Relaxed structures: P63/mmc Ti2AlN(0001) on P4/nmm SnO(001)

9 cells of Ti2AlN(0001) on 5 of SnO(001), with [1-100] along [110]; the film is strained by +4.2% and +0.3% in the plane and −1.1% along its normal. The learned potential PET-MAD placed the film on the substrate, for up to three pairs of terminations. DFT then relaxed up to 6 Å on each side of the interface, with the rest of the substrate held and the rest of the film rigid, and the same atoms of each slab alone.

The strained slab of P63/mmc Ti2AlN(0001) alone (18 Al, 18 N and 36 Ti atoms), relaxed in r2SCAN+rVV10:
72
Lattice="3.7972 3.7972 0 -11.3917 7.5945 0 0 0 25.6" pbc="T T F"
Ti -1.46 1.71 7.214
Ti 1.494 2.553 7.214
Ti -3.569 3.819 7.214
Ti -0.616 4.663 7.214
Ti -5.679 5.929 7.214
Ti -2.725 6.772 7.214
Ti -10.742 7.194 7.214
Ti -7.788 8.038 7.214
Ti -4.835 8.882 7.214
N -3.147 2.129 8.311
N -0.194 2.973 8.311
N 2.759 3.817 8.311
N -5.257 4.239 8.311
N -2.304 5.083 8.311
N -7.367 6.349 8.311
N -4.413 7.192 8.311
N -9.476 8.458 8.311
N -6.523 9.302 8.311
Ti 0.231 1.287 9.457
Ti -1.879 3.397 9.457
Ti 1.075 4.241 9.457
Ti -6.942 4.663 9.457
Ti -3.988 5.507 9.457
Ti -1.035 6.35 9.457
Ti -9.051 6.772 9.457
Ti -6.098 7.616 9.457
Ti -8.207 9.726 9.457
Al -1.473 1.692 11.681
Al 1.48 2.536 11.681
Al -3.583 3.801 11.681
Al -0.629 4.645 11.681
Al -5.692 5.911 11.681
Al -2.739 6.755 11.681
Al -10.755 7.177 11.681
Al -7.802 8.021 11.681
Al -4.849 8.864 11.681
Ti 0.222 1.28 13.868
Ti -1.887 3.39 13.868
Ti 1.066 4.234 13.868
Ti -6.95 4.656 13.868
Ti -3.997 5.5 13.868
Ti -1.044 6.343 13.868
Ti -9.06 6.765 13.868
Ti -6.106 7.609 13.868
Ti -8.216 9.719 13.868
N -3.151 2.128 14.998
N -0.197 2.972 14.998
N 2.756 3.816 14.998
N -5.26 4.238 14.998
N -2.307 5.082 14.998
N -7.37 6.347 14.998
N -4.416 7.191 14.998
N -9.479 8.457 14.998
N -6.526 9.301 14.998
Ti -1.461 1.706 16.148
Ti 1.492 2.55 16.148
Ti -3.571 3.816 16.148
Ti -0.618 4.66 16.148
Ti -5.68 5.926 16.148
Ti -2.727 6.769 16.148
Ti -10.743 7.191 16.148
Ti -7.79 8.035 16.148
Ti -4.837 8.879 16.148
Al 0.255 1.307 18.36
Al -1.854 3.416 18.36
Al 1.099 4.26 18.36
Al -6.917 4.682 18.36
Al -3.964 5.526 18.36
Al -1.011 6.37 18.36
Al -9.027 6.792 18.36
Al -6.074 7.636 18.36
Al -8.183 9.745 18.36

The interface (18 Al, 18 N, 50 O, 50 Sn and 36 Ti atoms), relaxed in r2SCAN+rVV10:
172
Lattice="3.7972 3.7972 0 -11.3917 7.5945 0 0 0 50.4" pbc="T T F"
Sn -0.005 1.901 7.627
Sn -7.599 5.698 7.627
Sn -3.802 5.698 7.627
Sn -0.005 5.698 7.627
Sn -7.599 9.496 7.627
O -0.006 0.003 8.789
O -1.905 1.902 8.789
O 1.893 1.902 8.789
O -3.803 3.801 8.789
O -0.006 3.801 8.789
O -5.702 5.699 8.789
O -1.905 5.699 8.789
O -7.6 7.598 8.789
O -3.803 7.598 8.789
O -5.702 9.496 8.789
Sn -5.7 3.8 9.942
Sn -1.903 3.8 9.942
Sn 1.894 3.801 9.942
Sn -9.497 7.598 9.942
Sn -5.7 7.598 9.942
Sn 0 1.899 12.533
Sn -7.594 5.696 12.533
Sn -3.797 5.696 12.533
Sn 0 5.696 12.533
Sn -7.594 9.493 12.533
O 0 0 13.685
O -1.899 1.899 13.685
O 1.899 1.899 13.685
O -3.797 3.797 13.685
O 0 3.797 13.685
O -5.696 5.696 13.685
O -1.899 5.696 13.685
O -7.594 7.594 13.685
O -3.797 7.594 13.685
O -5.696 9.493 13.685
Sn -5.696 3.797 14.836
Sn -1.899 3.797 14.836
Sn 1.899 3.797 14.836
Sn -9.493 7.594 14.836
Sn -5.696 7.594 14.836
Sn 0 1.899 17.304
Sn -7.594 5.696 17.304
Sn -3.797 5.696 17.304
Sn 0 5.696 17.304
Sn -7.594 9.493 17.304
O 0 0 18.455
O -1.899 1.899 18.455
O 1.899 1.899 18.455
O -3.797 3.797 18.455
O 0 3.797 18.455
O -5.696 5.696 18.455
O -1.899 5.696 18.455
O -7.594 7.594 18.455
O -3.797 7.594 18.455
O -5.696 9.493 18.455
Sn -5.696 3.797 19.607
Sn -1.899 3.797 19.607
Sn 1.899 3.797 19.607
Sn -9.493 7.594 19.607
Sn -5.696 7.594 19.607
Sn 0 1.899 22.074
Sn -7.594 5.696 22.074
Sn -3.797 5.696 22.074
Sn 0 5.696 22.074
Sn -7.594 9.493 22.074
O 0 0 23.226
O -1.899 1.899 23.226
O 1.899 1.899 23.226
O -3.797 3.797 23.226
O 0 3.797 23.226
O -5.696 5.696 23.226
O -1.899 5.696 23.226
O -7.594 7.594 23.226
O -3.797 7.594 23.226
O -5.696 9.493 23.226
Sn -5.696 3.797 24.378
Sn -1.899 3.797 24.378
Sn 1.899 3.797 24.378
Sn -9.493 7.594 24.378
Sn -5.696 7.594 24.378
Sn -0.008 1.852 26.844
Sn -0.041 5.682 26.844
Sn -7.601 5.684 26.896
Sn -3.847 5.673 26.873
Sn -7.612 9.438 26.873
O -1.921 1.901 27.971
O -3.849 3.763 28.036
O 0.009 3.77 27.971
O 3.726 3.76 28.001
O -1.931 5.619 28.002
O -5.704 5.691 28.031
O -7.595 7.581 28.032
O -3.805 7.564 28.012
O -9.521 9.436 28.036
O -5.72 9.479 28.012
Sn 1.874 3.746 29.087
Sn -1.945 3.767 29.089
Sn -5.706 7.578 29.051
Sn -1.895 7.482 29.305
Sn -9.597 7.59 29.306
Al 0.708 1.385 31.655
Al -1.351 3.454 31.712
Al 1.571 4.33 31.711
Al -6.458 4.829 31.71
Al -3.499 5.561 31.676
Al -0.501 6.391 31.653
Al -8.45 6.817 31.709
Al -5.588 7.689 31.713
Al -7.716 9.78 31.676
Ti -2.603 2.231 33.852
Ti 0.346 3.08 33.852
Ti 3.294 3.917 33.858
Ti -4.722 4.331 33.87
Ti -1.766 5.178 33.858
Ti -6.817 6.46 33.887
Ti -3.87 7.299 33.851
Ti -8.945 8.554 33.871
Ti -5.978 9.406 33.851
N -0.919 1.811 35.021
N 2.028 2.651 35.009
N -3.033 3.915 35.01
N -0.076 4.765 35.02
N -5.132 6.026 35.022
N -2.193 6.864 35.009
N -10.212 7.289 35.009
N -7.252 8.147 35.022
N -4.292 8.987 35.025
Ti 0.759 1.387 36.159
Ti -1.348 3.493 36.163
Ti 1.603 4.338 36.162
Ti -6.411 4.758 36.165
Ti -3.456 5.603 36.157
Ti -0.502 6.446 36.159
Ti -8.523 6.87 36.166
Ti -5.563 7.718 36.164
Ti -7.677 9.825 36.157
Al -2.589 2.251 38.371
Al 0.364 3.094 38.371
Al 3.317 3.938 38.371
Al -4.699 4.36 38.371
Al -1.746 5.204 38.371
Al -6.808 6.47 38.371
Al -3.855 7.314 38.371
Al -8.918 8.579 38.371
Al -5.965 9.423 38.371
Ti 0.774 1.395 40.584
Ti -1.335 3.504 40.584
Ti 1.618 4.348 40.584
Ti -6.398 4.77 40.584
Ti -3.445 5.614 40.584
Ti -0.492 6.458 40.584
Ti -8.508 6.88 40.584
Ti -5.554 7.723 40.584
Ti -7.664 9.833 40.584
N -0.916 1.815 41.699
N 2.038 2.659 41.699
N -3.025 3.925 41.699
N -0.072 4.769 41.699
N -5.135 6.035 41.699
N -2.181 6.878 41.699
N -10.198 7.3 41.699
N -7.244 8.144 41.699
N -4.291 8.988 41.699
Ti -2.602 2.231 42.816
Ti 0.351 3.075 42.816
Ti 3.305 3.919 42.816
Ti -4.712 4.341 42.816
Ti -1.758 5.185 42.816
Ti -6.821 6.45 42.816
Ti -3.868 7.294 42.816
Ti -8.931 8.56 42.816
Ti -5.977 9.404 42.816

The strained slab of P63/mmc Ti2AlN(0001) alone (18 Al, 18 N and 36 Ti atoms), relaxed in r2SCAN+rVV10:
72
Lattice="3.7972 3.7972 0 -11.3917 7.5945 0 0 0 25.6" pbc="T T F"
Al 0.718 1.337 7.221
Al -1.392 3.446 7.221
Al 1.562 4.289 7.221
Al -6.455 4.711 7.221
Al -3.501 5.556 7.221
Al -0.548 6.399 7.221
Al -8.565 6.821 7.221
Al -5.61 7.665 7.221
Al -7.721 9.774 7.221
Ti -2.645 2.195 9.418
Ti 0.308 3.039 9.418
Ti 3.262 3.883 9.418
Ti -4.755 4.305 9.418
Ti -1.801 5.148 9.418
Ti -6.864 6.414 9.418
Ti -3.911 7.258 9.418
Ti -8.974 8.524 9.418
Ti -6.021 9.367 9.418
N -0.956 1.776 10.576
N 1.997 2.619 10.576
N -3.066 3.885 10.576
N -0.113 4.729 10.576
N -5.176 5.995 10.576
N -2.222 6.839 10.576
N -10.239 7.261 10.576
N -7.285 8.104 10.576
N -4.332 8.948 10.576
Ti 0.731 1.353 11.711
Ti -1.379 3.463 11.711
Ti 1.575 4.307 11.711
Ti -6.442 4.729 11.711
Ti -3.488 5.573 11.711
Ti -0.535 6.417 11.711
Ti -8.551 6.838 11.711
Ti -5.598 7.682 11.711
Ti -7.707 9.792 11.711
Al -2.624 2.218 13.918
Al 0.329 3.062 13.918
Al 3.283 3.905 13.918
Al -4.734 4.327 13.918
Al -1.78 5.171 13.918
Al -6.843 6.437 13.918
Al -3.89 7.281 13.918
Al -8.953 8.547 13.918
Al -5.999 9.39 13.918
Ti 0.74 1.362 16.131
Ti -1.37 3.471 16.131
Ti 1.583 4.315 16.131
Ti -6.433 4.737 16.131
Ti -3.48 5.581 16.131
Ti -0.526 6.425 16.131
Ti -8.543 6.847 16.131
Ti -5.589 7.691 16.131
Ti -7.699 9.8 16.131
N -0.95 1.783 17.245
N 2.003 2.627 17.245
N -3.06 3.892 17.245
N -0.106 4.736 17.245
N -5.169 6.002 17.245
N -2.216 6.846 17.245
N -10.232 7.268 17.245
N -7.279 8.111 17.245
N -4.326 8.955 17.245
Ti -2.637 2.199 18.363
Ti 0.317 3.042 18.363
Ti 3.27 3.886 18.363
Ti -4.746 4.308 18.363
Ti -1.793 5.152 18.363
Ti -6.856 6.418 18.363
Ti -3.903 7.262 18.363
Ti -8.965 8.527 18.363
Ti -6.012 9.371 18.363
